Relaxed crystal structures

Ta2Fe (I4/mcm), relaxed in r2SCAN:
{"group": "I4/mcm", "cell": {"a": 6.17, "c": 4.95}, "sites": [["Ta", "8h", 0.1606, 0.6606, 0], ["Fe", "4a", 0, 0, 0.25]]}

Ta2Fe (I4/mcm), no spin, relaxed in r2SCAN:
{"group": "I4/mcm", "cell": {"a": 6.014, "c": 5.129}, "sites": [["Ta", "8h", 0.1654, 0.6654, 0], ["Fe", "4a", 0, 0, 0.25]]}

Ta6Fe2Ni (I4/mcm), relaxed in r2SCAN:
{"group": "I4/mcm", "cell": {"a": 6.098, "c": 15.02}, "sites": [["Ta", "8h", 0.1642, 0.6642, 0], ["Ta", "16l", 0.6609, 0.1609, 0.1667], ["Fe", "8f", 0, 0, 0.0854], ["Ni", "4a", 0, 0, 0.25]]}

Ti2Ta4Ni3 (I4/mcm), relaxed in r2SCAN:
{"group": "I4/mcm", "cell": {"a": 6.132, "c": 14.517}, "sites": [["Ti", "8h", 0.1573, 0.6573, 0], ["Ta", "16l", 0.6592, 0.1592, 0.1665], ["Ni", "8f", 0, 0, 0.0817], ["Ni", "4a", 0, 0, 0.25]]}

Ta6FeNi2 (I4/mcm), relaxed in r2SCAN:
{"group": "I4/mcm", "cell": {"a": 6.128, "c": 14.778}, "sites": [["Ta", "8h", 0.1595, 0.6595, 0], ["Ta", "16l", 0.6608, 0.1608, 0.167], ["Ni", "8f", 0, 0, 0.0824], ["Fe", "4a", 0, 0, 0.25]]}

Ta6MnNi2 (I4/mcm), relaxed in r2SCAN:
{"group": "I4/mcm", "cell": {"a": 6.201, "c": 14.686}, "sites": [["Ta", "8h", 0.1592, 0.6592, 0], ["Ta", "16l", 0.6609, 0.1609, 0.1663], ["Ni", "8f", 0, 0, 0.0828], ["Mn", "4a", 0, 0, 0.25]]}

Ta6MnNi2 (I4/mcm), no spin, relaxed in r2SCAN:
{"group": "I4/mcm", "cell": {"a": 6.127, "c": 14.901}, "sites": [["Ta", "8h", 0.1596, 0.6596, 0], ["Ta", "16l", 0.6622, 0.1622, 0.1668], ["Ni", "8f", 0, 0, 0.0817], ["Mn", "4a", 0, 0, 0.25]]}

Ti2Ta4Ni2Si (I4/mcm), relaxed in r2SCAN:
{"group": "I4/mcm", "cell": {"a": 6.172, "c": 14.564}, "sites": [["Ti", "8h", 0.1569, 0.6569, 0], ["Ta", "16l", 0.6583, 0.1583, 0.1637], ["Ni", "8f", 0, 0, 0.0812], ["Si", "4a", 0, 0, 0.25]]}

Ta4Nb2FeNi2 (I4/mcm), relaxed in r2SCAN:
{"group": "I4/mcm", "cell": {"a": 6.125, "c": 14.83}, "sites": [["Nb", "8h", 0.155, 0.655, 0], ["Ta", "16l", 0.662, 0.162, 0.1674], ["Ni", "8f", 0, 0, 0.0827], ["Fe", "4a", 0, 0, 0.25]]}
